Relaxed crystal structures

CsIn5S8 (C2/m), relaxed in r2SCAN:
{"group": "C2/m", "cell": {"a": 19.194, "b": 3.888, "c": 9.39, "beta": 102.53}, "sites": [["Cs", "2a", 0, 0, 0], ["In", "2d", 0, 0.5, 0.5], ["In", "4i", 0.1511, 0, 0.4347], ["In", "4i", 0.2095, 0, 0.8401], ["S", "4i", 0.0818, 0, 0.6378], ["S", "4i", 0.2643, 0, 0.3474], ["S", "4i", 0.3331, 0, 0.017], ["S", "4i", 0.4214, 0, 0.694]]}

TlIn5S8 (C2/m), relaxed in r2SCAN:
{"group": "C2/m", "cell": {"a": 19.099, "b": 3.874, "c": 9.297, "beta": 103.31}, "sites": [["Tl", "2a", 0, 0, 0], ["In", "2d", 0, 0.5, 0.5], ["In", "4i", 0.1462, 0, 0.4125], ["In", "4i", 0.2118, 0, 0.8384], ["S", "4i", 0.085, 0, 0.6263], ["S", "4i", 0.2627, 0, 0.3462], ["S", "4i", 0.3354, 0, 0.0227], ["S", "4i", 0.43, 0, 0.714]]}

CsSc5S8 (C2/m), relaxed in r2SCAN:
{"group": "C2/m", "cell": {"a": 19.161, "b": 3.744, "c": 9.325, "beta": 104.41}, "sites": [["Cs", "2a", 0, 0, 0], ["Sc", "2d", 0, 0.5, 0.5], ["Sc", "4i", 0.1573, 0, 0.4654], ["Sc", "4i", 0.2048, 0, 0.8416], ["S", "4i", 0.0778, 0, 0.6505], ["S", "4i", 0.2658, 0, 0.3468], ["S", "4i", 0.3302, 0, 0.0109], ["S", "4i", 0.4146, 0, 0.6753]]}

TlSc5S8 (C2/m), relaxed in r2SCAN:
{"group": "C2/m", "cell": {"a": 19.15, "b": 3.724, "c": 9.145, "beta": 104.8}, "sites": [["Tl", "2a", 0, 0, 0], ["Sc", "2d", 0, 0.5, 0.5], ["Sc", "4i", 0.1556, 0, 0.4561], ["Sc", "4i", 0.2038, 0, 0.8417], ["S", "4i", 0.0782, 0, 0.6485], ["S", "4i", 0.2677, 0, 0.3505], ["S", "4i", 0.3312, 0, 0.0077], ["S", "4i", 0.4187, 0, 0.6889]]}

LiSc5S8 (C2/m), relaxed in r2SCAN:
{"group": "C2/m", "cell": {"a": 12.666, "b": 7.389, "c": 7.439, "beta": 125.75}, "sites": [["Li", "2b", 0, 0.5, 0], ["Sc", "2a", 0, 0, 0], ["Sc", "2c", 0, 0, 0.5], ["Sc", "2d", 0, 0.5, 0.5], ["Sc", "4f", 0.25, 0.25, 0.5], ["S", "4i", 0.2501, 0, 0.2568], ["S", "4i", 0.7537, 0, 0.2694], ["S", "8j", -0.001, 0.2478, 0.2516]]}

LiSc5S8 (P-1), relaxed in r2SCAN:
{"group": "P-1", "cell": {"a": 6.429, "b": 6.438, "c": 7.407, "alpha": 90.05, "beta": 106.85, "gamma": 100.91}, "sites": [["Li", "1a", 0, 0, 0], ["Sc", "1b", 0, 0, 0.5], ["Sc", "2i", 0.4838, 0.7373, 0.1178], ["Sc", "2i", 0.5063, 0.2542, 0.3738], ["S", "2i", 0.2731, 0.3631, 0.0675], ["S", "2i", 0.7451, 0.1144, 0.1921], ["S", "2i", 0.2496, 0.8807, 0.3185], ["S", "2i", 0.7323, 0.6388, 0.4328]]}

LiLa5S8 (I-4), relaxed in r2SCAN:
{"group": "I-4", "cell": {"a": 8.699, "c": 8.776}, "sites": [["Li", "2a", 0, 0, 0], ["La", "2d", 0, 0.5, 0.75], ["La", "8g", 0.3685, 0.7518, 0.87], ["S", "8g", 0.0758, 0.8188, 0.6867], ["S", "8g", 0.3188, 0.0696, 0.9526]]}

LiLu5S8 (C2/m), relaxed in r2SCAN:
{"group": "C2/m", "cell": {"a": 13.22, "b": 7.715, "c": 6.563, "beta": 108.51}, "sites": [["Li", "2b", 0, 0.5, 0], ["Lu", "2a", 0, 0, 0], ["Lu", "4i", 0.2533, 0, 0.5084], ["Lu", "4h", 0, 0.2564, 0.5], ["S", "4i", 0.8822, 0, 0.2583], ["S", "4i", 0.3781, 0, 0.2697], ["S", "8j", 0.1267, 0.2426, 0.2537]]}

Lu3S4 (Cmmm), relaxed in r2SCAN:
{"group": "Cmmm", "cell": {"a": 10.616, "b": 7.634, "c": 3.816}, "sites": [["Lu", "2b", 0.5, 0, 0], ["Lu", "4f", 0.25, 0.25, 0.5], ["S", "4g", 0.2471, 0, 0], ["S", "4j", 0, 0.2569, 0.5]]}

LiLu5S8 (P-1), relaxed in r2SCAN:
{"group": "P-1", "cell": {"a": 6.59, "b": 6.676, "c": 7.633, "alpha": 91.13, "beta": 106.85, "gamma": 97.46}, "sites": [["Li", "1a", 0, 0, 0], ["Lu", "1b", 0, 0, 0.5], ["Lu", "2i", 0.4939, 0.7607, 0.1339], ["Lu", "2i", 0.013, 0.4974, 0.254], ["S", "2i", 0.2586, 0.3965, 0.0527], ["S", "2i", 0.7542, 0.1198, 0.1813], ["S", "2i", 0.2312, 0.8586, 0.3038], ["S", "2i", 0.7653, 0.6399, 0.4341]]}

NaLu5S8 (C2/m), relaxed in r2SCAN:
{"group": "C2/m", "cell": {"a": 13.271, "b": 7.767, "c": 6.686, "beta": 108.7}, "sites": [["Na", "2b", 0, 0.5, 0], ["Lu", "2a", 0, 0, 0], ["Lu", "4i", 0.2531, 0, 0.5153], ["Lu", "4h", 0, 0.2552, 0.5], ["S", "4i", 0.8834, 0, 0.2576], ["S", "4i", 0.3766, 0, 0.2822], ["S", "8j", 0.1273, 0.2374, 0.2598]]}

NaLu5S8 (P2/m), relaxed in r2SCAN:
{"group": "P2/m", "cell": {"a": 6.631, "b": 7.759, "c": 6.672, "beta": 108.43}, "sites": [["Lu", "1a", 0, 0, 0], ["Na", "1b", 0, 0.5, 0], ["Lu", "2k", 0, 0.2555, 0.5], ["Lu", "1g", 0.5, 0, 0.5], ["Lu", "1h", 0.5, 0.5, 0.5], ["S", "2m", 0.7666, 0, 0.261], ["S", "2n", 0.7559, 0.5, 0.277], ["S", "4o", 0.2546, 0.2404, 0.258]]}

NaLa5S8 (I-4), relaxed in r2SCAN:
{"group": "I-4", "cell": {"a": 8.756, "c": 8.749}, "sites": [["Na", "2a", 0, 0, 0], ["La", "2d", 0, 0.5, 0.75], ["La", "8g", 0.3685, 0.7521, 0.8706], ["S", "8g", 0.0749, 0.8188, 0.6884], ["S", "8g", 0.3255, 0.0728, 0.9507]]}
